Relaxed point defects in CaPd3Se4 (Pm-3n)

Each is one defect in a periodic cell, named by the atoms that it adds and removes. Nearby atoms may have rearranged, and its site needn't be the most stable one. Unless it was free, the lattice is the bulk crystal's, which may come from another functional.

One Se vacancy (Ca6Pd18Se23), relaxed in r2SCAN:
47
Lattice="-6.9936 0 6.9936 6.9936 -6.9936 0 20.9808 0 0" pbc="T T T"
Ca 21.026 -6.949 0.045
Pd 12.174 -3.495 0.005
Pd 19.232 -3.505 0.009
Pd 22.666 -3.467 0.022
Pd 24.507 -6.971 1.685
Se 5.375 -5.291 1.698
Se 15.667 -5.314 1.68
Se 5.281 -1.784 1.748
Se 12.258 -1.723 1.741
Se 15.759 -1.748 1.725
Se 1.698 -1.618 1.702
Pd 3.564 -0.068 1.748
Se 19.232 -5.268 1.771
Se 12.109 -5.195 1.795
Se 22.798 -5.176 1.817
Se 8.788 -1.879 1.799
Se 19.207 -1.768 1.756
Pd 10.468 -0.029 1.812
Pd 21.003 -5.309 3.526
Pd 13.958 -5.182 3.474
Ca 3.527 -3.467 3.527
Ca 17.439 -3.542 3.452
Pd 6.999 -1.813 3.499
Pd -0.002 -1.684 3.492
Pd 13.996 -1.748 3.488
Pd 6.926 -5.245 3.564
Ca 10.584 -3.403 3.591
Se 8.792 -5.199 5.115
Pd 10.493 -6.988 5.18
Pd 17.475 -6.985 5.245
Se 15.712 -5.222 5.245
Se 19.213 -5.238 5.22
Se -1.786 -1.786 5.207
Se 15.743 -1.774 5.226
Se 1.748 -1.712 5.209
Se 12.239 -1.748 5.245
Se 12.264 -5.253 5.265
Se 5.209 -5.245 5.281
Se 5.283 -1.71 5.283
Se 8.734 -1.729 5.271
Pd -3.502 -0.002 5.31
Se 1.702 -5.295 5.375
Pd 1.748 -3.429 6.926
Ca 13.893 -0.094 6.9
Pd -1.684 -3.502 6.991
Pd 8.806 -3.519 6.964
Ca -0.03 -0.03 6.964
